Relaxed surfaces of Fe3InN (Pm-3m)

Miller indices refer to the conventional cell with roughly a = 3.9 Å. A slab's termination, or an adsorbate's site, needn't be the most stable one. Unless it was free, the lattice is the bulk crystal's, which may come from another functional.

A (100) slab (18 Fe, 6 In and 6 N atoms), relaxed in r2SCAN with the first 10 atoms held:
30
Lattice="5.4708 0 0 0 5.6394 0 0 0 24.1525" pbc="T T F"
Fe 0 2.654 11.095
In 2.735 2.654 11.095
In 0 5.473 11.095
Fe 2.735 5.473 11.095
Fe 1.368 1.161 13.057
Fe 4.103 1.161 13.057
N 0 2.571 13.057
Fe 1.368 3.98 13.057
Fe 4.103 3.98 13.057
N 2.735 5.39 13.057
In 0 0.127 6.868
In 2.735 2.947 6.868
Fe 2.735 0.266 7.27
Fe 0 3.086 7.27
Fe 1.368 1.363 9.106
Fe 4.102 1.363 9.106
Fe 1.367 4.182 9.106
Fe 4.104 4.182 9.106
N 0 2.754 9.156
N 2.735 5.574 9.156
Fe 0 2.508 15.018
In 2.735 2.495 15.038
In 0 5.315 15.038
Fe 2.735 5.328 15.018
Fe 1.369 0.998 16.958
Fe 4.101 0.998 16.958
N 0 2.402 17.03
Fe 1.366 3.818 16.958
Fe 4.105 3.818 16.958
N 2.735 5.222 17.03
